Relaxed point defects in RhGe2 (Cmce)

Each is one defect in a periodic cell, named by the atoms that it adds and removes. Nearby atoms may have rearranged, and its site needn't be the most stable one. Unless it was free, the lattice is the bulk crystal's, which may come from another functional.

P in place of one Rh atom (Ge48PRh23), relaxed in r2SCAN:
72
Lattice="11.57 0 0 -5.785 8.7049 5.8068 0 17.4097 23.2272" pbc="T T T"
P 1.553 0 0
Rh 10.725 0 0
Ge 8.763 1.444 1.428
Ge 2.95 1.518 1.525
Ge 5.844 2.001 2.014
Rh 1.336 2.853 2.84
Rh 10.165 2.975 2.981
Ge 5.759 3.751 3.773
Ge 2.865 4.308 4.328
Ge 8.631 4.359 4.39
Ge 0.048 3.821 4.915
Ge 5.638 6.513 4.861
Rh -1.368 5.849 5.808
Rh 1.408 5.823 5.806
Ge 0.031 7.825 6.691
Ge 8.719 7.199 7.331
Ge 2.962 7.263 7.258
Ge 5.627 7.749 8
Rh -1.364 8.695 8.696
Rh 1.408 8.714 8.678
Ge 5.755 9.621 9.613
Ge -2.906 10.14 10.171
Ge 2.871 10.171 10.182
Ge 0.022 9.578 10.722
Rh 4.386 8.705 11.614
Rh 7.126 8.705 11.614
Rh -1.405 11.573 11.611
Rh 1.317 11.628 11.609
Ge 5.773 10.741 12.464
Ge -0.058 13.598 12.531
Ge 2.864 10.184 13.042
Ge 8.658 10.151 13.049
Ge 2.844 13.08 13.021
Ge -2.923 13.016 13.088
Ge 0.027 10.716 13.644
Ge 5.838 13.635 13.63
Rh 4.376 11.695 14.441
Rh 1.329 14.567 14.47
Rh 7.114 11.548 14.564
Rh -1.409 14.419 14.593
Ge 0.053 12.48 15.404
Ge 5.812 15.398 15.39
Ge 2.862 13.098 15.946
Ge 8.629 13.034 16.013
Ge -2.921 15.931 15.992
Ge 2.873 15.964 15.985
Ge 5.727 12.517 16.503
Ge -0.012 15.373 16.57
Rh 4.38 14.542 17.423
Rh 7.102 14.486 17.425
Ge 5.807 16.537 18.312
Ge 8.656 15.943 18.852
Ge 2.879 15.975 18.863
Ge -0.03 16.493 19.421
Rh 4.421 17.419 20.338
Rh 7.193 17.401 20.356
Ge -0.158 18.366 21.034
Ge 2.934 18.915 21.703
Ge -2.823 18.851 21.776
Ge 5.816 18.29 22.343
Rh 4.417 20.265 23.226
Rh 7.193 20.292 23.228
Ge 5.833 22.294 24.119
Ge -0.147 19.602 24.173
Ge 2.846 21.755 24.644
Ge -2.92 21.807 24.706
Ge -0.026 22.363 25.261
Rh 4.38 23.14 26.053
Rh -4.449 23.262 26.194
Ge 0.059 24.114 27.02
Ge -2.835 24.597 27.509
Ge 2.978 24.671 27.606

P in place of one Ge atom (Ge47PRh24), relaxed in r2SCAN:
72
Lattice="11.57 0 0 -5.785 8.7049 5.8068 0 17.4097 23.2272" pbc="T T T"
Ge 2.939 1.451 1.456
Ge 8.631 1.451 1.456
Ge 5.785 2.014 2.028
Rh 1.347 2.872 2.825
Rh 10.223 2.872 2.825
Ge 5.785 3.796 3.79
Ge 2.871 4.331 4.331
Ge 8.699 4.331 4.331
Ge 0 3.787 4.896
Ge 5.785 6.723 4.933
Rh -1.375 5.8 5.801
Rh 1.375 5.8 5.801
Ge 0 7.804 6.697
Ge 2.9 7.269 7.256
Ge 8.67 7.269 7.256
Ge 5.785 7.808 7.845
Rh -1.365 8.693 8.721
Rh 1.365 8.693 8.721
Ge 5.785 9.574 9.606
Ge -2.902 10.153 10.148
Ge 2.902 10.153 10.148
Ge 0 9.584 10.734
Rh 4.413 8.708 11.618
Rh 7.157 8.708 11.618
Rh -1.374 11.604 11.604
Rh 1.374 11.604 11.604
Ge 5.785 10.724 12.488
Ge 0 13.626 12.491
Ge 2.894 10.163 13.07
Ge 8.676 10.163 13.07
Ge -2.894 13.056 13.063
Ge 2.894 13.056 13.063
Ge 0 10.717 13.625
Ge 5.785 13.617 13.629
Rh 4.42 11.602 14.53
Rh 7.15 11.602 14.53
Rh -1.37 14.506 14.511
Rh 1.37 14.506 14.511
Ge 0 12.494 15.393
Ge 5.785 15.378 15.405
Ge 2.89 13.053 15.964
Ge 8.68 13.053 15.964
Ge -2.895 15.944 15.98
Ge 2.895 15.944 15.98
Ge 0 15.398 16.534
Ge 5.785 12.436 16.589
Rh 4.42 14.483 17.427
Rh 7.15 14.483 17.427
Ge 5.785 16.517 18.312
Ge 2.901 15.96 18.872
Ge 8.669 15.96 18.872
Ge 0 16.515 19.437
Rh 4.413 17.411 20.334
Rh 7.157 17.411 20.334
Ge 0 18.296 21.188
Ge -2.9 18.868 21.775
Ge 2.9 18.868 21.775
Ge 5.785 18.295 22.351
Rh 4.421 20.317 23.226
Rh 7.149 20.317 23.226
Rh 1.346 17.494 23.258
Rh 10.224 17.494 23.258
P 0 19.428 24.106
Ge 5.785 22.333 24.113
Ge -2.904 21.768 24.673
Ge 2.904 21.768 24.673
Ge 0 22.343 25.252
Rh -4.412 23.217 26.137
Rh 4.412 23.217 26.137
Ge 0 24.109 27.025
Ge -2.916 24.68 27.607
Ge 2.916 24.68 27.607
